Relaxed surfaces of Hf2TiC2 (Fddd)

Miller indices refer to the conventional cell with roughly a = 8.9 Å, b = 6.4 Å, c = 19.3 Å. A slab's termination, or an adsorbate's site, needn't be the most stable one. Unless it was free, the lattice is the bulk crystal's, which may come from another functional.

A (102) slab (32 C, 32 Hf and 16 Ti atoms), relaxed in r2SCAN+rVV10:
80
Lattice="6.4983 0 0 -3.2491 13.1238 0 0 0 31.8259" pbc="T T F"
C 3.187 12.004 7.878
Ti -1.89 13.036 8.728
Ti 1.776 13.049 8.79
Hf -0.033 10.498 9.305
Hf 3.207 10.495 9.349
C -0.035 1.141 9.629
C -1.664 11.586 10.263
C 1.588 11.588 10.262
Hf 1.552 2.337 10.816
Hf 4.908 2.319 10.854
C -0.043 9.123 10.869
Hf -0.08 12.797 11.324
Hf 3.247 12.783 11.401
C 3.256 3.562 11.745
C -0.039 3.5 11.801
Ti -1.484 10.196 11.942
Ti 1.438 10.216 11.913
Hf -0.017 7.586 12.356
Hf 3.257 7.582 12.378
C 1.607 0.936 12.458
Hf 1.661 4.693 12.812
Hf 4.83 4.711 12.758
C -0.018 11.339 12.985
C -1.633 8.646 13.438
C 1.622 8.649 13.435
Ti 0.149 2.08 13.512
Ti 3.085 2.084 13.517
C 3.259 6.009 13.907
Hf -1.584 12.593 14.127
Hf 1.562 12.596 14.12
C 1.629 3.274 14.508
Hf 3.194 9.826 14.525
Hf 0.045 9.804 14.555
Ti 4.718 7.162 15.021
Ti 1.799 7.172 15.056
C -0.011 0.625 15.157
C 3.243 0.641 15.159
Hf 0.047 4.523 15.64
Hf 3.214 4.555 15.594
C 1.621 11.093 15.704
C 3.253 8.348 16.122
Hf 1.578 1.795 16.186
Hf 4.909 1.763 16.232
C 1.636 5.693 16.669
C 4.879 5.677 16.667
Ti 0.155 12.279 16.805
Ti 3.074 12.27 16.77
C -0.005 3.043 17.318
Hf -1.669 9.638 17.27
Hf 1.68 9.616 17.301
Hf -0.041 6.848 17.699
Hf 3.312 6.846 17.706
C 4.864 0.308 17.919
Ti 1.476 4.238 18.314
Ti 5.038 4.234 18.309
C 0.008 10.796 18.388
C 3.252 10.793 18.391
C -1.607 8.103 18.841
Hf -0.036 1.625 19.014
Hf 3.293 1.607 19.068
C 0.018 5.382 19.368
Hf 1.617 11.86 19.448
Hf -1.607 11.855 19.47
Ti -0.141 9.245 19.884
Ti 3.436 9.226 19.913
C 1.663 2.818 20.025
C 4.866 2.756 20.081
Hf 1.627 6.659 20.425
Hf -1.544 6.645 20.502
Hf 0.072 3.981 21.01
Hf 3.215 3.999 20.972
C -1.582 10.318 20.957
C 0.039 7.855 21.563
C 3.286 7.854 21.564
C 1.66 5.177 22.197
Hf -1.592 8.944 22.52
Hf 1.667 8.947 22.477
Ti 3.098 6.393 23.036
Ti 0.265 6.406 23.098
C 1.687 7.437 23.948

A (012) slab (32 C, 32 Hf and 16 Ti atoms), relaxed in r2SCAN+rVV10:
80
Lattice="8.8302 0 0 4.4151 11.6829 0 0 0 25.4979" pbc="T T F"
Hf 4.483 7.8 7.534
C 6.587 7.761 7.615
Hf 8.722 7.876 7.645
C 4.438 5.763 8.013
C 8.789 5.813 8.047
Ti 6.606 5.849 8.203
Ti 2.206 5.733 8.253
C 2.216 3.617 8.523
Hf 8.847 3.624 8.596
Hf 4.393 3.664 8.581
C 8.821 1.321 8.856
Hf 2.168 1.351 8.916
Hf 6.651 1.285 9.028
C 11.094 10.835 9.343
C 6.59 10.878 9.352
Ti 4.437 10.99 9.4
Ti 8.799 10.758 9.543
C 8.805 8.597 9.701
Hf 6.562 8.703 9.739
Hf 11.043 8.588 9.798
Hf 4.404 6.208 10.33
Hf 8.849 6.258 10.271
C 11.039 6.267 10.269
Ti 2.201 4.131 10.648
C 4.408 4.021 10.745
C 8.845 4.034 10.749
Ti 6.632 3.926 10.862
C 6.638 1.793 11.202
Hf 8.85 1.865 11.214
Hf 4.423 1.805 11.264
Hf 11.035 11.172 11.549
Hf 6.618 11.165 11.646
C 8.825 11.194 11.604
Ti 8.811 9.059 11.862
C 6.611 8.972 12.03
C 11.035 8.977 12.026
Ti 4.411 8.894 12.218
C 4.409 6.755 12.547
Hf 11.041 6.818 12.498
Hf 6.608 6.765 12.575
Hf 4.43 4.434 12.923
C 6.628 4.444 12.951
Hf 8.827 4.381 13
Ti 6.627 2.305 13.28
C 4.427 2.227 13.468
C 8.833 2.222 13.472
Ti 2.227 2.14 13.636
C 2.213 0.005 13.894
Hf 4.42 0.034 13.852
Hf 8.833 0.026 13.948
Hf 6.614 9.394 14.234
Hf 11.018 9.334 14.284
C 4.4 9.406 14.296
Ti 4.406 7.273 14.636
C 11.023 7.165 14.749
Ti 8.837 7.068 14.85
C 6.63 7.178 14.753
Hf 2.188 4.941 15.227
C 8.829 4.932 15.229
Hf 6.633 4.991 15.168
Hf 8.825 2.611 15.7
Hf 4.476 2.496 15.759
C 2.233 2.602 15.797
Ti 2.239 0.441 15.955
Ti 6.6 0.209 16.097
C 4.447 0.321 16.146
C 8.774 0.364 16.155
Hf 4.386 9.914 16.47
Hf 8.87 9.848 16.582
C 11.047 9.878 16.642
Hf 6.644 7.535 16.917
Hf 11.021 7.575 16.902
C 8.821 7.582 16.974
Ti 8.832 5.466 17.245
Ti 4.431 5.35 17.295
C 2.249 5.386 17.451
C 6.6 5.436 17.485
Hf 2.316 3.323 17.853
C 4.451 3.438 17.883
Hf 6.554 3.399 17.964

A (117) slab (40 C, 40 Hf and 20 Ti atoms), relaxed in r2SCAN+rVV10:
100
Lattice="5.4818 0 0 -2.517 20.7321 0 0 0 29.4364" pbc="T T F"
C -0.061 17.799 7.751
Hf -1.685 16.611 8.266
Ti -0.835 19.401 8.477
Hf 3.238 5.081 8.84
C 2.94 18.405 9.012
Ti 0.992 17.418 9.43
C 1.624 3.968 9.459
Hf 0.322 14.277 9.457
C 2.369 6.834 9.577
Hf 2.052 20.237 9.827
Hf -0.048 2.747 9.972
C -1.375 13.165 10.088
C -0.631 16.092 10.104
Ti 0.754 5.667 10.327
Hf 1.634 8.69 10.305
C 0.199 19.202 10.28
C 4.359 4.585 10.615
Hf 2.408 11.963 10.598
Ti 3.206 14.893 10.86
Hf -1.593 18.015 11.012
Hf 1.781 0.362 11.201
Ti 2.522 3.573 11.323
C 1.327 13.802 11.306
Hf 3.414 6.517 11.52
Hf 4.301 9.672 11.796
C 2.938 19.956 11.813
C 0.816 2.307 11.913
Ti -0.537 12.818 11.96
C 1.64 5.346 12.166
Hf 0.393 15.696 12.174
C 2.518 8.473 12.307
C 3.296 11.529 12.512
Hf 1.12 18.855 12.454
Ti 4.592 1.026 12.632
Hf -0.129 4.148 12.758
C -1.417 14.577 12.794
Hf 0.728 7.297 13.012
C 2.721 0 13.199
Ti 1.619 10.247 13.162
Hf 2.259 13.438 13.346
C -0.281 9.223 13.746
Hf 3.118 16.482 13.728
Ti -1.673 19.684 13.744
Hf 1.732 1.912 13.915
Hf 2.568 5.035 14.238
Ti 3.32 8.183 14.297
C 1.32 15.357 14.282
C 2.137 18.409 14.433
C -0.007 0.742 14.582
Hf -1.225 11.07 14.559
C 0.822 3.843 14.854
Hf -0.477 14.248 14.878
C 1.643 6.909 15.004
Ti 0.46 17.135 15.139
C 2.46 9.961 15.154
Hf 1.211 20.283 15.198
Hf 4.565 2.673 15.521
Ti -0.029 5.634 15.692
Hf 0.661 8.836 15.708
C -1.421 16.094 15.69
Hf 1.521 11.88 16.09
C 3.576 4.586 16.238
Ti 2.16 15.071 16.274
Hf 3.052 18.021 16.425
C -0.285 10.74 16.642
Hf 0.944 0.437 16.678
Ti 1.705 3.559 16.805
C 0.484 13.789 16.924
Hf 2.66 6.462 16.982
C 1.262 16.844 17.129
Hf 3.387 9.622 17.263
C 2.14 19.972 17.271
C -0.001 2.278 17.523
Ti -1.165 12.5 17.477
C 0.842 5.361 17.623
Hf -0.521 15.646 17.64
Hf 0.366 18.801 17.916
Ti 3.775 1.013 18.114
C 2.452 11.515 18.131
Hf 4.516 4.224 18.236
Hf -0.109 7.303 18.424
Ti 0.574 10.425 18.576
C 1.938 0.001 18.821
Hf 1.372 13.354 18.838
Hf 2.146 16.627 19.132
Ti 3.026 19.65 19.11
C 3.58 6.115 19.157
C -1.071 9.226 19.332
C -0.327 12.153 19.348
Hf 0.863 1.839 19.465
Hf 1.728 5.081 19.609
C 1.411 18.484 19.859
C 4.673 0.617 19.978
Ti 2.788 7.9 20.006
Hf 3.457 11.041 19.98
C 0.84 6.912 20.424
Hf 0.541 20.237 20.596
Ti 4.615 5.916 20.96
Hf -0.017 8.707 21.171
C 3.84 7.519 21.685

A (104) slab (40 C, 40 Hf and 20 Ti atoms), relaxed in r2SCAN+rVV10:
100
Lattice="6.4983 0 0 -3.2491 20.1532 0 0 0 27.3427" pbc="T T F"
Hf 1.58 9.218 7.713
C 3.207 19.328 7.847
C 1.608 7.415 8.723
Hf -0.028 17.443 8.708
Hf 3.22 17.426 8.753
C 3.09 9.975 8.911
C 0.08 9.92 8.961
Ti -1.85 20.025 8.979
Ti 1.761 20 9.027
Hf -0.176 2.778 9.352
Hf 1.555 5.492 9.667
Hf 4.923 5.462 9.709
C -0.013 15.635 9.752
Hf -1.691 10.759 9.918
C -1.659 18.168 9.977
C 1.603 18.168 9.976
Ti 3.081 8.122 10.054
Ti 0.156 8.173 10.051
C -0.029 0.807 10.23
Hf 1.653 10.829 10.29
Hf -0.008 13.69 10.644
C 4.856 3.542 10.688
Hf 3.283 13.644 10.686
C 3.228 6.143 10.962
C 0.006 6.185 11.019
Ti -1.472 16.303 11.102
Ti 1.456 16.327 11.079
C 1.636 8.904 11.386
Hf -0.07 18.982 11.373
Hf 3.261 18.978 11.426
C 3.319 11.658 11.647
Hf 1.55 1.587 11.773
Hf 4.881 1.597 11.782
C -1.615 14.324 12.011
C 1.639 14.329 12.013
Ti -0.144 4.26 12.13
Ti 3.423 4.282 12.067
Hf 1.586 6.941 12.427
Hf 4.917 6.953 12.393
C -0.02 17.052 12.452
Hf 3.231 9.75 12.818
Hf 0.059 9.73 12.851
C -1.648 19.819 12.861
C 3.219 2.352 13.119
Ti -1.756 12.402 13.079
Ti 1.821 12.403 13.121
C -0.02 2.325 13.161
Hf 0.061 15.085 13.436
Hf 3.215 15.086 13.425
C 4.876 5.028 13.471
C -0.003 7.791 13.871
Hf -1.591 17.887 13.918
Hf 1.564 17.888 13.907
Ti 3.053 0.417 14.222
C -1.605 10.494 14.181
C 1.655 10.468 14.224
Ti 0.131 0.417 14.264
Hf 1.643 3.069 14.525
Hf 4.815 3.089 14.492
C 3.272 13.154 14.482
Hf -0.043 5.867 14.95
Hf 3.287 5.879 14.916
C 1.644 15.921 14.89
Ti 5.018 8.559 15.213
Ti 1.451 8.537 15.276
C -0.014 18.644 15.33
C 3.239 18.649 15.331
Hf -0.007 11.222 15.561
Hf 3.324 11.232 15.569
C 1.554 1.161 15.696
Hf -1.637 13.995 15.917
C 3.237 3.915 15.957
Hf 1.694 13.99 15.97
Ti 3.096 16.67 16.241
C 4.867 6.635 16.323
Ti 0.168 16.645 16.264
C 1.646 6.676 16.381
C 0.017 9.277 16.654
Hf -1.658 19.329 16.657
Hf 1.633 19.283 16.699
Hf 3.221 1.991 17.052
C -1.595 12.013 17.113
Ti 4.717 4.646 17.292
Ti 1.792 4.698 17.289
Hf 0.066 2.061 17.425
C 0.022 14.805 17.367
C 3.284 14.805 17.366
Hf -0.05 7.358 17.634
C 1.638 17.338 17.59
Hf 3.319 7.327 17.676
Hf -1.448 10.041 17.991
Ti -0.136 12.973 18.316
C 1.783 2.845 18.432
C 4.794 2.899 18.381
Ti 3.474 12.947 18.364
C 3.266 5.405 18.62
Hf -1.595 15.547 18.589
Hf 1.653 15.53 18.635
C -1.582 13.645 19.495
Hf 3.293 3.601 19.629
